Relaxed structures from a DFT study of these cases:
- atomic O on the Si-terminated tetragonal WSi2(112) surface; 1.2 O atoms/nm²
- subsurface interstitial O under the Si-terminated tetragonal WSi2(112) surface; 1.2 O atoms/nm²
- inward diffusion of O at the Si-terminated tetragonal WSi2(112) surface; 1.2 O atoms/nm²
- outward diffusion of O at the Si-terminated tetragonal WSi2(112) surface; 1.2 O atoms/nm²
- the transition state for diffusion of O into the Si-terminated tetragonal WSi2(112) surface; 1.2 O atoms/nm²

They can include metastable forms, forms that only their symmetry keeps from distorting, and reference structures, such as a clean host or a free molecule. Many lattices were held, and may come from another functional. Learned potentials proposed many of the starting structures, and made any amorphous part.

A slab (1 O, 48 Si and 20 W atoms), relaxed in rev-vdW-DF2 with the first 20 atoms held:
69
Lattice="9.1245 0 0 -4.5622 9.0855 0 0 0 24" pbc="T T F"
Si 2.281 3.577 5.5
Si 6.843 3.577 5.5
Si -2.281 8.12 5.5
Si 2.281 8.12 5.5
Si 0 2.423 6.17
Si 4.562 2.423 6.17
Si 0 6.966 6.17
Si 4.562 6.966 6.17
W 2.281 1.302 6.821
W 6.843 1.302 6.821
W -2.281 5.844 6.821
W 2.281 5.844 6.821
Si 0 0.18 7.473
Si 4.562 0.18 7.473
Si 0 4.723 7.473
Si 4.562 4.723 7.473
Si 2.281 3.569 8.143
Si 6.843 3.569 8.143
Si -2.281 8.111 8.143
Si 2.281 8.111 8.143
W 0 2.437 8.815
W 4.562 2.438 8.82
W 0 6.985 8.813
W 4.561 6.982 8.815
Si 2.281 1.302 9.421
Si 6.843 1.3 9.418
Si -2.284 5.846 9.415
Si 2.282 5.845 9.416
Si 0.001 0.155 10.109
Si 4.564 0.157 10.128
Si 0.002 4.699 10.108
Si 4.564 4.702 10.109
W 2.279 3.568 10.766
W 6.845 3.57 10.761
W -2.282 8.118 10.771
W 2.279 8.117 10.774
Si 0.002 6.988 11.434
Si 0.003 2.433 11.452
Si 4.564 2.447 11.456
Si 4.563 7.002 11.458
Si 2.285 1.296 12.11
Si 6.843 1.298 12.097
Si -2.288 5.844 12.089
Si 2.287 5.844 12.096
W 0 4.706 12.722
W 4.565 4.721 12.726
W 0.001 0.167 12.757
W 4.559 0.152 12.79
Si 2.281 3.56 13.344
Si 6.857 3.567 13.34
Si -2.273 8.108 13.354
Si 2.283 8.111 13.359
Si -0.025 6.919 14.069
Si -0.009 2.486 14.244
Si 4.549 2.522 14.171
Si 4.544 7.011 14.22
W 2.307 1.265 14.688
W 6.849 1.28 14.656
W -2.282 5.809 14.664
W 2.29 5.815 14.664
Si -0.055 0.238 15.395
Si -0.039 4.781 15.356
Si 4.519 4.765 15.363
Si 4.562 0.466 15.516
Si 2.014 3.483 15.844
Si 6.549 3.47 15.84
Si -2.635 8.008 15.813
Si 1.997 7.992 15.862
O 0.503 8.342 16.628

A slab (1 O, 48 Si and 20 W atoms), relaxed in rev-vdW-DF2 with the first 20 atoms held:
69
Lattice="9.1245 0 0 -4.5622 9.0855 0 0 0 24" pbc="T T F"
Si 2.281 3.577 5.5
Si 6.843 3.577 5.5
Si -2.281 8.12 5.5
Si 2.281 8.12 5.5
Si 0 2.423 6.17
Si 4.562 2.423 6.17
Si 0 6.966 6.17
Si 4.562 6.966 6.17
W 2.281 1.302 6.821
W 6.843 1.302 6.821
W -2.281 5.844 6.821
W 2.281 5.844 6.821
Si 0 0.18 7.473
Si 4.562 0.18 7.473
Si 0 4.723 7.473
Si 4.562 4.723 7.473
Si 2.281 3.569 8.143
Si 6.843 3.569 8.143
Si -2.281 8.111 8.143
Si 2.281 8.111 8.143
W 0.001 2.441 8.813
W 4.56 2.441 8.814
W -0.001 6.98 8.816
W 4.564 6.978 8.816
Si 2.282 1.301 9.417
Si 6.842 1.304 9.415
Si -2.281 5.844 9.421
Si 2.28 5.842 9.414
Si 0.003 0.156 10.108
Si 4.563 0.159 10.109
Si 0.001 4.698 10.11
Si 4.566 4.696 10.113
W 2.282 3.574 10.771
W 6.845 3.574 10.766
W -2.283 8.11 10.765
W 2.281 8.113 10.752
Si 0.003 2.448 11.455
Si 4.562 2.457 11.467
Si -0.001 6.989 11.458
Si 4.563 6.979 11.455
Si 2.284 1.298 12.099
Si 6.844 1.29 12.082
Si -2.281 5.835 12.106
Si 2.278 5.844 12.088
W 0.007 0.156 12.725
W 4.562 0.166 12.726
W -0.003 4.703 12.758
W 4.563 4.706 12.762
Si 2.283 8.086 13.342
Si 6.846 3.546 13.377
Si 2.288 3.561 13.369
Si -2.277 8.095 13.359
Si -0.014 2.42 14.156
Si 4.59 2.413 14.24
Si 0.009 7.011 14.229
Si 4.557 7.006 14.251
W 6.871 1.235 14.64
W 2.265 5.833 14.639
W 2.294 1.277 14.667
W -2.259 5.825 14.669
Si -0.006 0.178 15.347
Si 4.538 0.174 15.356
Si 4.777 4.567 15.362
Si -0.007 4.716 15.388
Si 2.04 3.439 15.908
Si 6.894 3.427 15.948
Si -2.425 8.043 15.893
Si 2.082 8.049 15.88
O 3.287 4.672 16.266

A slab (1 O, 48 Si and 20 W atoms), relaxed in rev-vdW-DF2 with the first 20 atoms held:
69
Lattice="9.1245 0 0 -4.5622 9.0855 0 0 0 24" pbc="T T F"
Si 2.281 3.577 5.5
Si 6.843 3.577 5.5
Si -2.281 8.12 5.5
Si 2.281 8.12 5.5
Si 0 2.423 6.17
Si 4.562 2.423 6.17
Si 0 6.966 6.17
Si 4.562 6.966 6.17
W 2.281 1.302 6.821
W 6.843 1.302 6.821
W -2.281 5.844 6.821
W 2.281 5.844 6.821
Si 0 0.18 7.473
Si 4.562 0.18 7.473
Si 0 4.723 7.473
Si 4.562 4.723 7.473
Si 2.281 3.569 8.143
Si 6.843 3.569 8.143
Si -2.281 8.111 8.143
Si 2.281 8.111 8.143
W 0.003 2.44 8.823
W 4.561 2.441 8.821
W -0.002 6.98 8.82
W 4.561 6.981 8.831
Si 2.281 1.303 9.421
Si 6.841 1.301 9.413
Si -2.28 5.846 9.419
Si 2.277 5.843 9.419
Si 0.002 0.156 10.113
Si 4.556 0.157 10.113
Si 0.003 4.695 10.104
Si 4.563 4.696 10.102
W 2.303 3.582 10.789
W 6.824 3.575 10.764
W -2.284 8.106 10.778
W 2.279 8.111 10.757
Si 0.003 2.448 11.446
Si 4.555 2.455 11.457
Si 0.002 6.98 11.457
Si 4.557 6.988 11.466
Si 2.272 1.307 12.113
Si 6.842 1.286 12.074
Si -2.272 5.83 12.096
Si 2.277 5.837 12.091
W -0.006 0.168 12.733
W 4.546 0.155 12.729
W -0.007 4.696 12.726
W 4.579 4.711 12.88
Si 6.887 3.515 13.327
Si 2.273 8.107 13.333
Si 2.303 3.584 13.425
Si -2.304 8.09 13.365
Si 4.589 2.369 14.129
Si 0.001 2.45 14.182
Si -0.039 7.018 14.251
Si 4.52 7.069 14.251
W 6.84 1.268 14.644
W -2.36 5.741 14.648
W 2.211 5.873 14.642
W 2.283 1.279 14.664
O 5.005 4.46 15.073
Si 0.042 4.744 15.33
Si -0.001 0.196 15.366
Si 4.527 0.184 15.365
Si 7.209 3.426 15.903
Si -2.335 7.989 15.888
Si 2.191 8.079 15.852
Si 2.266 3.481 15.964
Si 4.029 5.153 16.387

A slab (1 O, 48 Si and 20 W atoms), relaxed in rev-vdW-DF2 with the first 20 atoms held:
69
Lattice="9.1245 0 0 -4.5622 9.0855 0 0 0 24" pbc="T T F"
Si 2.281 3.577 5.5
Si 6.843 3.577 5.5
Si -2.281 8.12 5.5
Si 2.281 8.12 5.5
Si 0 2.423 6.17
Si 4.562 2.423 6.17
Si 0 6.966 6.17
Si 4.562 6.966 6.17
W 2.281 1.302 6.821
W 6.843 1.302 6.821
W -2.281 5.844 6.821
W 2.281 5.844 6.821
Si 0 0.18 7.473
Si 4.562 0.18 7.473
Si 0 4.723 7.473
Si 4.562 4.723 7.473
Si 2.281 3.569 8.143
Si 6.843 3.569 8.143
Si -2.281 8.111 8.143
Si 2.281 8.111 8.143
W -0.002 2.44 8.804
W 4.564 2.44 8.833
W -0.003 6.985 8.831
W 4.564 6.98 8.827
Si 2.284 1.3 9.425
Si 6.842 1.297 9.408
Si -2.282 5.849 9.417
Si 2.281 5.844 9.418
Si 0 0.144 10.111
Si 4.558 0.147 10.113
Si 0.005 4.709 10.108
Si 4.564 4.698 10.113
W 2.28 3.565 10.781
W 6.852 3.565 10.787
W -2.302 8.118 10.793
W 2.3 8.111 10.778
Si 0.011 2.437 11.337
Si 4.55 2.434 11.453
Si 0.003 6.969 11.474
Si 4.561 6.978 11.453
Si 6.788 1.274 12.058
Si -2.268 5.841 12.097
Si 2.266 5.828 12.102
Si 2.285 1.304 12.15
W 4.565 0.147 12.742
W 0.005 4.703 12.723
W 4.556 4.698 12.743
W 0.006 0.24 12.817
Si 2.297 3.539 13.399
Si 6.77 3.575 13.361
Si -2.273 8.1 13.389
Si 2.285 8.085 13.38
O -0.393 2.276 13.718
Si 4.6 2.443 14.232
Si 0.024 7.018 14.185
Si 4.581 6.958 14.181
W 6.924 1.279 14.611
W 2.374 1.24 14.742
W -2.243 5.792 14.658
W 2.298 5.8 14.676
Si 4.615 0.154 15.389
Si 0.178 2.443 15.353
Si 0.039 4.846 15.402
Si 4.623 4.764 15.364
Si -4.517 9.082 15.451
Si 2.582 3.482 15.969
Si 6.78 3.471 15.992
Si -2.22 7.978 15.955
Si 2.235 8.014 15.957

A slab (1 O, 48 Si and 20 W atoms), relaxed in rev-vdW-DF2 with the first 20 atoms held:
69
Lattice="9.1245 0 0 -4.5622 9.0855 0 0 0 24" pbc="T T F"
Si 2.281 3.577 5.5
Si 6.843 3.577 5.5
Si -2.281 8.12 5.5
Si 2.281 8.12 5.5
Si 0 2.423 6.17
Si 4.562 2.423 6.17
Si 0 6.966 6.17
Si 4.562 6.966 6.17
W 2.281 1.302 6.821
W 6.843 1.302 6.821
W -2.281 5.844 6.821
W 2.281 5.844 6.821
Si 0 0.18 7.473
Si 4.562 0.18 7.473
Si 0 4.723 7.473
Si 4.562 4.723 7.473
Si 2.281 3.569 8.143
Si 6.843 3.569 8.143
Si -2.281 8.111 8.143
Si 2.281 8.111 8.143
W -0.008 2.437 8.812
W 4.564 2.444 8.818
W 4.56 6.978 8.845
W -0.002 6.979 8.857
Si 2.274 1.307 9.408
Si 6.844 1.295 9.415
Si -2.27 5.829 9.421
Si 2.286 5.843 9.429
Si 0 0.161 10.111
Si 4.569 0.189 10.104
Si -0.004 4.656 10.092
Si 4.564 4.693 10.114
W -2.348 8.131 10.681
W 2.284 3.571 10.775
W 6.872 3.554 10.76
W 2.256 8.102 10.803
Si 0.093 6.818 11.423
Si 0.021 2.438 11.469
Si 4.589 2.476 11.462
Si 4.554 6.968 11.49
Si 2.287 1.318 12.086
Si 6.904 1.305 12.089
Si -2.358 5.715 12.102
Si 2.306 5.82 12.159
O -1.046 7.875 12.358
W 0.043 0.124 12.741
W 4.709 0.372 12.802
W 0.01 4.675 12.763
W 4.546 4.686 12.767
Si 2.284 3.53 13.379
Si 6.875 3.528 13.387
Si 2.268 8.07 13.403
Si -2.427 7.99 13.532
Si 0.018 2.395 14.231
Si 4.581 2.473 14.267
Si 4.541 6.961 14.305
W 2.322 1.209 14.649
W 6.863 1.229 14.688
W -2.277 5.776 14.685
W 2.31 5.765 14.713
Si 0.072 6.894 14.692
Si 0.064 0.155 15.381
Si 4.609 0.165 15.398
Si -0.004 4.582 15.411
Si 4.563 4.686 15.399
Si 2.253 3.406 15.906
Si 6.694 3.424 15.91
Si -2.074 7.987 16.002
Si 2.521 7.995 15.964

A slab (1 O, 48 Si and 20 W atoms), relaxed in rev-vdW-DF2 with the first 20 atoms held:
69
Lattice="9.1245 0 0 -4.5622 9.0855 0 0 0 24" pbc="T T F"
Si 2.281 3.577 5.5
Si 6.843 3.577 5.5
Si -2.281 8.12 5.5
Si 2.281 8.12 5.5
Si 0 2.423 6.17
Si 4.562 2.423 6.17
Si 0 6.966 6.17
Si 4.562 6.966 6.17
W 2.281 1.302 6.821
W 6.843 1.302 6.821
W -2.281 5.844 6.821
W 2.281 5.844 6.821
Si 0 0.18 7.473
Si 4.562 0.18 7.473
Si 0 4.723 7.473
Si 4.562 4.723 7.473
Si 2.281 3.569 8.143
Si 6.843 3.569 8.143
Si -2.281 8.111 8.143
Si 2.281 8.111 8.143
W 0.009 2.423 8.811
W 4.551 2.46 8.82
W -0.002 6.98 8.803
W 4.564 6.971 8.829
Si 2.272 1.301 9.431
Si 6.863 1.315 9.42
Si -2.286 5.832 9.433
Si 2.274 5.849 9.462
Si 0 4.622 10.049
Si 0.002 0.151 10.11
Si 4.594 0.277 10.067
Si 4.558 4.689 10.134
W 2.338 8.169 10.741
W 2.263 3.557 10.798
W 6.85 3.562 10.775
W -2.291 8.091 10.787
Si -0.027 7.342 11.254
Si -0.011 2.367 11.49
Si 4.558 2.443 11.503
Si 4.57 6.956 11.482
Si 2.264 1.266 12.135
Si 6.85 1.269 12.133
Si 2.321 5.848 12.138
O 0.543 6.099 12.119
Si -2.314 5.775 12.163
W 0.003 0.085 12.748
W 4.555 0.211 12.767
W 4.565 4.655 12.785
W -0.101 4.409 12.911
Si 2.267 3.521 13.39
Si 6.793 3.467 13.432
Si -2.229 8.033 13.397
Si 2.237 8.052 13.382
Si -0.029 2.329 14.315
Si 4.525 2.429 14.284
Si 4.561 6.957 14.265
Si -0.004 7.039 14.638
W 2.282 1.202 14.718
W 6.808 1.187 14.726
W -2.277 5.772 14.724
W 2.289 5.751 14.739
Si -0.009 0.109 15.36
Si 4.549 0.187 15.436
Si 4.521 4.694 15.425
Si -0.066 4.635 15.473
Si 2.046 3.407 15.915
Si 6.574 3.4 15.944
Si -2.352 7.98 15.944
Si 2.364 7.966 15.938

A slab (1 O, 48 Si and 20 W atoms), relaxed in rev-vdW-DF2 with the first 20 atoms held:
69
Lattice="9.1245 0 0 -4.5622 9.0855 0 0 0 24" pbc="T T F"
Si 2.281 3.577 5.5
Si 6.843 3.577 5.5
Si -2.281 8.12 5.5
Si 2.281 8.12 5.5
Si 0 2.423 6.17
Si 4.562 2.423 6.17
Si 0 6.966 6.17
Si 4.562 6.966 6.17
W 2.281 1.302 6.821
W 6.843 1.302 6.821
W -2.281 5.844 6.821
W 2.281 5.844 6.821
Si 0 0.18 7.473
Si 4.562 0.18 7.473
Si 0 4.723 7.473
Si 4.562 4.723 7.473
Si 2.281 3.569 8.143
Si 6.843 3.569 8.143
Si -2.281 8.111 8.143
Si 2.281 8.111 8.143
W 4.547 2.432 8.821
W 0.023 2.46 8.813
W -0.007 6.976 8.834
W 4.569 6.954 8.819
Si 2.288 1.285 9.426
Si 6.841 1.347 9.394
Si -2.287 5.825 9.435
Si 2.27 5.808 9.353
Si 4.568 0.121 10.135
Si 0.019 0.173 10.094
Si 4.55 4.68 10.134
Si -0.003 4.695 10.176
W 2.362 8.264 10.621
W 2.267 3.513 10.792
W 6.824 3.553 10.79
W -2.308 8.091 10.778
Si -0.027 2.389 11.483
Si 4.543 2.406 11.49
Si 4.562 6.967 11.474
Si -0.113 6.903 11.57
O 1.657 6.737 11.683
Si 2.253 1.228 12.126
Si 6.822 1.257 12.127
Si -2.33 5.777 12.145
Si 2.271 5.413 12.405
W 4.548 0.117 12.765
W 9.064 0.081 12.775
W -0.104 4.561 12.845
W 4.544 4.645 12.776
Si 6.799 3.47 13.417
Si -2.326 8.027 13.391
Si 2.199 3.363 13.529
Si 2.235 8.073 13.569
Si -0.047 2.379 14.345
Si 4.534 2.399 14.327
Si -0.023 6.91 14.302
Si 4.523 6.936 14.338
W 2.246 1.157 14.719
W 6.789 1.218 14.722
W -2.325 5.74 14.711
W 2.243 5.716 14.823
Si -0.037 0.096 15.407
Si 4.552 0.089 15.393
Si 4.566 4.641 15.425
Si -0.029 4.639 15.479
Si -2.189 7.934 15.929
Si 2.45 3.375 16.034
Si 6.959 3.414 15.96
Si 2.332 7.994 16.075

A slab (1 O, 48 Si and 20 W atoms), relaxed in rev-vdW-DF2 with the first 20 atoms held:
69
Lattice="9.1245 0 0 -4.5622 9.0855 0 0 0 24" pbc="T T F"
Si 2.281 3.577 5.5
Si 6.843 3.577 5.5
Si -2.281 8.12 5.5
Si 2.281 8.12 5.5
Si 0 2.423 6.17
Si 4.562 2.423 6.17
Si 0 6.966 6.17
Si 4.562 6.966 6.17
W 2.281 1.302 6.821
W 6.843 1.302 6.821
W -2.281 5.844 6.821
W 2.281 5.844 6.821
Si 0 0.18 7.473
Si 4.562 0.18 7.473
Si 0 4.723 7.473
Si 4.562 4.723 7.473
Si 2.281 3.569 8.143
Si 6.843 3.569 8.143
Si -2.281 8.111 8.143
Si 2.281 8.111 8.143
W 0.002 2.436 8.815
W 4.558 2.421 8.782
W 0.004 6.987 8.823
W 4.55 6.947 8.89
Si 2.265 1.3 9.433
Si 6.861 1.295 9.421
Si -2.237 5.877 9.448
Si 2.275 5.846 9.468
Si 4.72 4.672 9.95
Si 4.54 0.115 10.087
Si -0.006 0.169 10.15
Si -0.006 4.727 10.127
W 2.127 3.572 10.765
W 6.919 3.574 10.758
W -2.285 8.13 10.783
W 2.255 8.143 10.793
Si 4.701 2.298 11.307
Si -0.009 2.46 11.502
O 4.075 3.954 11.452
Si -0.019 7.016 11.512
Si 4.537 7.014 11.551
Si 6.871 1.325 12.148
Si 2.264 1.357 12.146
Si -2.326 5.866 12.137
Si 2.231 5.898 12.184
W 4.536 0.256 12.744
W -0.016 0.203 12.776
W -0.041 4.75 12.816
W 4.545 4.926 13.206
Si 2.235 3.608 13.443
Si 6.801 3.594 13.357
Si -2.305 8.137 13.39
Si 2.255 8.141 13.402
Si -0.056 2.518 14.277
Si 4.479 2.514 14.264
Si -0.04 7.077 14.321
Si 4.515 7.148 14.4
W 2.24 1.282 14.725
W 6.814 1.302 14.701
W -2.298 5.865 14.723
W 2.242 5.879 14.771
Si -0.064 0.276 15.414
Si 4.497 0.251 15.376
Si -0.078 4.807 15.469
Si 6.403 3.51 15.815
Si 4.445 4.883 15.802
Si 1.978 3.486 15.901
Si -2.494 8.066 15.915
Si 2.058 8.095 15.927

A slab (1 O, 48 Si and 20 W atoms), relaxed in rev-vdW-DF2 with the first 20 atoms held:
69
Lattice="9.1245 0 0 -4.5622 9.0855 0 0 0 24" pbc="T T F"
Si 2.281 3.577 5.5
Si 6.843 3.577 5.5
Si -2.281 8.12 5.5
Si 2.281 8.12 5.5
Si 0 2.423 6.17
Si 4.562 2.423 6.17
Si 0 6.966 6.17
Si 4.562 6.966 6.17
W 2.281 1.302 6.821
W 6.843 1.302 6.821
W -2.281 5.844 6.821
W 2.281 5.844 6.821
Si 0 0.18 7.473
Si 4.562 0.18 7.473
Si 0 4.723 7.473
Si 4.562 4.723 7.473
Si 2.281 3.569 8.143
Si 6.843 3.569 8.143
Si -2.281 8.111 8.143
Si 2.281 8.111 8.143
W 0 2.438 8.82
W 4.562 2.437 8.815
W 0.002 6.982 8.814
W 4.562 6.985 8.812
Si 2.28 1.301 9.421
Si 6.843 1.3 9.418
Si -2.28 5.846 9.414
Si 2.279 5.844 9.416
Si 0.001 0.157 10.128
Si 4.563 0.155 10.11
Si 0.001 4.701 10.11
Si 4.564 4.698 10.107
W 2.284 3.567 10.765
W 6.842 3.57 10.759
W -2.281 8.118 10.769
W 2.283 8.116 10.773
Si 4.559 6.987 11.435
Si 0 2.446 11.459
Si 4.562 2.432 11.452
Si -0.001 7.001 11.459
Si 2.278 1.295 12.111
Si 6.847 1.299 12.097
Si -2.274 5.844 12.086
Si 2.276 5.843 12.094
W -0.004 4.721 12.726
W 4.56 4.704 12.721
W 0.009 0.149 12.786
W 4.565 0.167 12.755
Si 6.844 3.565 13.338
Si 2.289 3.559 13.35
Si -2.291 8.107 13.355
Si 2.279 8.112 13.358
Si 4.592 6.917 14.068
Si -0.012 2.528 14.186
Si 4.541 2.484 14.246
Si 0.025 7.009 14.225
W 2.268 1.268 14.687
W 6.851 1.282 14.653
W -2.276 5.809 14.657
W 2.278 5.819 14.661
Si 4.528 4.761 15.349
Si 4.623 0.237 15.392
Si -0.029 4.749 15.362
Si 0.003 0.465 15.513
Si -1.926 8.007 15.813
Si 2.085 3.5 15.862
Si 6.636 3.486 15.851
Si 2.571 7.998 15.864
O 4.07 8.342 16.629

A slab (1 O, 48 Si and 20 W atoms), relaxed in rev-vdW-DF2 with the first 20 atoms held:
69
Lattice="9.1245 0 0 -4.5622 9.0855 0 0 0 24" pbc="T T F"
Si 2.281 3.577 5.5
Si 6.843 3.577 5.5
Si -2.281 8.12 5.5
Si 2.281 8.12 5.5
Si 0 2.423 6.17
Si 4.562 2.423 6.17
Si 0 6.966 6.17
Si 4.562 6.966 6.17
W 2.281 1.302 6.821
W 6.843 1.302 6.821
W -2.281 5.844 6.821
W 2.281 5.844 6.821
Si 0 0.18 7.473
Si 4.562 0.18 7.473
Si 0 4.723 7.473
Si 4.562 4.723 7.473
Si 2.281 3.569 8.143
Si 6.843 3.569 8.143
Si -2.281 8.111 8.143
Si 2.281 8.111 8.143
W 0.003 2.44 8.824
W 4.561 2.44 8.821
W -0.002 6.981 8.82
W 4.562 6.981 8.83
Si 2.281 1.303 9.422
Si 6.841 1.302 9.413
Si -2.28 5.847 9.419
Si 2.277 5.844 9.417
Si 0.003 0.156 10.114
Si 4.556 0.157 10.112
Si 0.003 4.696 10.104
Si 4.563 4.695 10.099
W 2.302 3.583 10.789
W 6.827 3.575 10.763
W -2.284 8.106 10.781
W 2.281 8.111 10.757
Si 0.003 2.448 11.446
Si 4.554 2.455 11.456
Si 0 6.982 11.457
Si 4.555 6.988 11.465
Si 2.277 1.307 12.116
Si 6.844 1.285 12.074
Si -2.273 5.831 12.1
Si 2.277 5.836 12.088
W -0.002 0.169 12.741
W 4.55 0.158 12.729
W -0.008 4.7 12.731
W 4.575 4.712 12.873
Si 6.89 3.514 13.322
Si 2.268 8.105 13.329
Si 2.304 3.583 13.425
Si -2.306 8.093 13.372
Si 4.597 2.384 14.136
Si 0.01 2.449 14.175
Si -0.02 7.02 14.234
Si 4.534 7.061 14.245
W 6.84 1.261 14.645
W 2.209 5.868 14.64
W 2.29 1.281 14.669
W -2.372 5.733 14.654
O 5.002 4.436 15.049
Si 0.046 4.75 15.337
Si 0.052 0.205 15.382
Si 4.58 0.199 15.361
Si 2.495 8.059 15.835
Si 7.265 3.401 15.89
Si -2.043 7.963 15.887
Si 2.295 3.495 15.962
Si 4.065 5.165 16.379

A slab (1 O, 48 Si and 20 W atoms), relaxed in rev-vdW-DF2 with the first 20 atoms held:
69
Lattice="9.1245 0 0 -4.5622 9.0855 0 0 0 24" pbc="T T F"
Si 2.281 3.577 5.5
Si 6.843 3.577 5.5
Si -2.281 8.12 5.5
Si 2.281 8.12 5.5
Si 0 2.423 6.17
Si 4.562 2.423 6.17
Si 0 6.966 6.17
Si 4.562 6.966 6.17
W 2.281 1.302 6.821
W 6.843 1.302 6.821
W -2.281 5.844 6.821
W 2.281 5.844 6.821
Si 0 0.18 7.473
Si 4.562 0.18 7.473
Si 0 4.723 7.473
Si 4.562 4.723 7.473
Si 2.281 3.569 8.143
Si 6.843 3.569 8.143
Si -2.281 8.111 8.143
Si 2.281 8.111 8.143
W 0.006 2.441 8.819
W 4.557 2.441 8.825
W -0.016 6.977 8.807
W 4.579 6.981 8.818
Si 2.279 1.294 9.418
Si 6.844 1.301 9.425
Si -2.285 5.844 9.42
Si 2.283 5.839 9.399
Si -0.004 0.164 10.13
Si 4.567 0.159 10.105
Si 0.003 4.694 10.108
Si 4.565 4.703 10.108
W 2.276 8.117 10.685
W 2.283 3.567 10.772
W 6.858 3.562 10.783
W -2.287 8.126 10.787
Si 0.01 6.993 11.393
Si 0.002 2.427 11.45
Si 4.579 2.422 11.463
Si 4.507 7.025 11.462
Si 2.279 5.826 12.038
Si 2.278 1.295 12.119
Si -2.293 5.843 12.076
Si 6.882 1.242 12.164
W 4.571 4.707 12.71
W 4.642 0.117 12.769
W 0.024 0.174 12.826
W 0.007 4.735 12.766
Si 2.313 3.542 13.356
Si 6.836 3.577 13.359
Si -2.223 8.121 13.361
O 1.682 7.668 13.472
Si 4.606 6.894 14.039
Si -0.067 6.965 14.012
Si 0.025 2.493 14.146
Si 4.571 2.54 14.294
W 2.346 1.285 14.682
W 2.237 5.75 14.661
W -2.295 5.824 14.697
Si 2.754 8.202 14.732
W 6.855 1.459 14.755
Si 4.488 4.748 15.345
Si 4.64 0.277 15.435
Si -0.065 4.689 15.413
Si 0.034 0.574 15.67
Si -2.781 8.049 15.792
Si 2.087 3.482 15.895
Si 6.631 3.597 15.979
Si 0.504 6.971 16.339

A slab (1 O, 48 Si and 20 W atoms), relaxed in rev-vdW-DF2 with the first 20 atoms held:
69
Lattice="9.1245 0 0 -4.5622 9.0855 0 0 0 24" pbc="T T F"
Si 2.281 3.577 5.5
Si 6.843 3.577 5.5
Si -2.281 8.12 5.5
Si 2.281 8.12 5.5
Si 0 2.423 6.17
Si 4.562 2.423 6.17
Si 0 6.966 6.17
Si 4.562 6.966 6.17
W 2.281 1.302 6.821
W 6.843 1.302 6.821
W -2.281 5.844 6.821
W 2.281 5.844 6.821
Si 0 0.18 7.473
Si 4.562 0.18 7.473
Si 0 4.723 7.473
Si 4.562 4.723 7.473
Si 2.281 3.569 8.143
Si 6.843 3.569 8.143
Si -2.281 8.111 8.143
Si 2.281 8.111 8.143
W 0.004 2.442 8.811
W 4.56 2.448 8.798
W -0.014 6.975 8.8
W 4.576 6.978 8.813
Si 2.278 1.304 9.424
Si 6.844 1.299 9.424
Si -2.285 5.836 9.42
Si 2.284 5.833 9.413
Si -0.003 0.16 10.133
Si 4.563 0.173 10.09
Si 0.011 4.694 10.119
Si 4.56 4.701 10.12
W 2.281 8.115 10.668
W 2.277 3.564 10.771
W 6.86 3.559 10.779
W -2.288 8.103 10.759
Si 4.582 2.44 11.443
Si 0.039 7.014 11.394
Si -0.003 2.41 11.452
Si 4.51 7.004 11.476
Si 2.273 1.29 12.101
Si -2.265 5.829 12.087
Si 2.287 5.883 12.107
Si 6.845 1.173 12.152
W 4.501 0.206 12.678
W 4.571 4.706 12.737
W 0.038 0.133 12.808
W 0.044 4.699 12.762
Si -2.226 8.08 13.344
Si 2.331 3.527 13.382
Si 6.866 3.526 13.353
O 1.924 7.182 13.553
Si 0.07 7.022 13.891
Si 4.703 6.838 14.135
Si 0.067 2.422 14.153
Si 4.607 2.448 14.222
W 2.359 1.218 14.675
W 6.882 1.329 14.694
W -2.191 5.804 14.692
Si 2.819 8.067 14.807
W 2.348 5.588 14.911
Si 4.706 0.166 15.342
Si 0.019 4.601 15.381
Si 4.652 4.638 15.385
Si 0.087 0.474 15.632
Si -2.601 8.02 15.823
Si 6.889 3.485 15.921
Si 2.411 3.313 15.983
Si 0.312 6.892 16.283

A slab (1 O, 48 Si and 20 W atoms), relaxed in rev-vdW-DF2 with the first 20 atoms held:
69
Lattice="9.1245 0 0 -4.5622 9.0855 0 0 0 24" pbc="T T F"
Si 2.281 3.577 5.5
Si 6.843 3.577 5.5
Si -2.281 8.12 5.5
Si 2.281 8.12 5.5
Si 0 2.423 6.17
Si 4.562 2.423 6.17
Si 0 6.966 6.17
Si 4.562 6.966 6.17
W 2.281 1.302 6.821
W 6.843 1.302 6.821
W -2.281 5.844 6.821
W 2.281 5.844 6.821
Si 0 0.18 7.473
Si 4.562 0.18 7.473
Si 0 4.723 7.473
Si 4.562 4.723 7.473
Si 2.281 3.569 8.143
Si 6.843 3.569 8.143
Si -2.281 8.111 8.143
Si 2.281 8.111 8.143
W 0.002 2.434 8.827
W 4.571 2.431 8.836
W 0.009 6.985 8.811
W 4.545 6.992 8.841
Si 2.281 1.298 9.415
Si 6.85 1.3 9.427
Si -2.287 5.845 9.412
Si 2.283 5.847 9.428
Si -0.002 0.161 10.129
Si 4.556 0.155 10.102
Si 0.012 4.686 10.1
Si 4.574 4.702 10.119
W 2.296 3.562 10.78
W 6.869 3.574 10.775
W -2.284 8.12 10.775
W 2.281 8.12 10.866
Si -0.056 6.945 11.367
Si 0.023 2.44 11.458
Si 4.583 2.431 11.461
Si 4.544 7.005 11.49
Si 2.273 1.294 12.101
Si 6.913 1.345 12.145
Si -2.286 5.831 12.08
Si 2.304 5.77 12.104
W 4.637 0.111 12.723
W 0.03 4.733 12.748
W 4.598 4.692 12.733
W 0.049 0.182 12.774
O 1.768 7.952 12.908
Si 2.325 3.512 13.384
Si 6.871 3.572 13.373
Si -2.238 8.104 13.366
Si -0.094 6.928 14.031
Si 4.649 6.89 14.129
Si 0.068 2.461 14.222
Si 4.599 2.515 14.27
Si 2.698 8.141 14.36
W 2.374 1.233 14.655
W 6.875 1.403 14.699
W 2.293 5.665 14.738
W -2.263 5.804 14.682
Si 4.683 0.249 15.368
Si -0.002 4.656 15.381
Si 4.604 4.7 15.387
Si 0.017 0.379 15.545
Si -2.641 8.033 15.87
Si 2.436 3.446 15.95
Si 6.886 3.547 15.973
Si 0.822 7.105 16.251
